Hexagonal TiHf8 from first principles

TiHf8 was modelled from ScZr8 (P6/mmm; itself a constructed crystal) by replacing Sc by Ti, then replacing Zr by Hf.

The geometry is from r2SCAN (our DFT code, 500 eV cutoff) under symmetry constraints. Values from the hybrid HSE06 (our DFT code), PBEsol (our DFT code) and the machine-learned potential PET-OMAD-S follow a separate relaxation.

Computing times, on virtual CPUs of a shared AMD EPYC server
Method | k-points | One run
r2SCAN (our DFT code) | 5×5×11 | 74 s on 1 CPU
r2SCAN (VASP) | 5×5×11 | not given
PBEsol (our DFT code) | 5×5×11 | 52 s on 1 CPU
r2SCAN+rVV10 (our DFT code) | 5×5×11 | 44 s on 1 CPU
OFR2 (VASP) | 5×5×11 | not given
HSE06 (our DFT code) | 5×5×10 | 91 s on 12 CPUs
PET-OMAD-S | n/a | under 1 s on 1 CPU
One run is the wall time to compute the 9-atom cell from scratch, at fixed geometry with those k-points, plus any analysis of its bands, orbitals and charges, which differs between methods.

HSE06 tends to make a metal's bands too wide and its moments too large, so a GGA is often nearer to measurement. The density of states is a broadened average over interpolated bands, and can be 20% or more from the value at the Fermi level itself.

The crystal is hexagonal (P6/mmm). Its primitive cell in extended XYZ format, in Å:
9
Lattice="8.5487 0 0 -4.2744 7.4034 0 0 0 3.0547" pbc="T T T"
Ti 0 0 0
Hf 0 4.936 0
Hf 4.274 2.468 0
Hf 2.825 0 1.527
Hf 5.724 0 1.527
Hf 1.412 2.447 1.527
Hf 2.862 4.957 1.527
Hf -1.412 2.447 1.527
Hf -2.862 4.957 1.527

At 0 K, PET-OMAD-S finds no imaginary vibration in a supercell of 36 atoms. In r2SCAN it is unstable against its elements.

Method | Formation energy (eV/atom) | Volume per atom (Å³) | Bulk modulus (GPa) | Density of states within 0.4 eV of E_F (states/eV per atom)
r2SCAN | 0.074 | 21.48 | n/a | 0.89
HSE06 | 0.102 | 21.80 | n/a | 0.65
PBEsol | 0.069 | 20.82 | n/a | 1.00
PET-OMAD-S | 0.059 | 20.98 | 103 | n/a

It has no band gap in r2SCAN, and the states at the Fermi level are mainly Hf d. It has none in HSE06 either.